Relaxed crystal structures

Co20Ni3B6 (Fm-3m), relaxed in r2SCAN:
{"group": "Fm-3m", "cell": {"a": 10.374}, "sites": [["Co", "32f", 0.3801, 0.3801, 0.3801], ["Co", "48h", 0, 0.1696, 0.1696], ["Ni", "4a", 0, 0, 0], ["Ni", "8c", 0.25, 0.25, 0.25], ["B", "24e", 0.279, 0, 0]]}
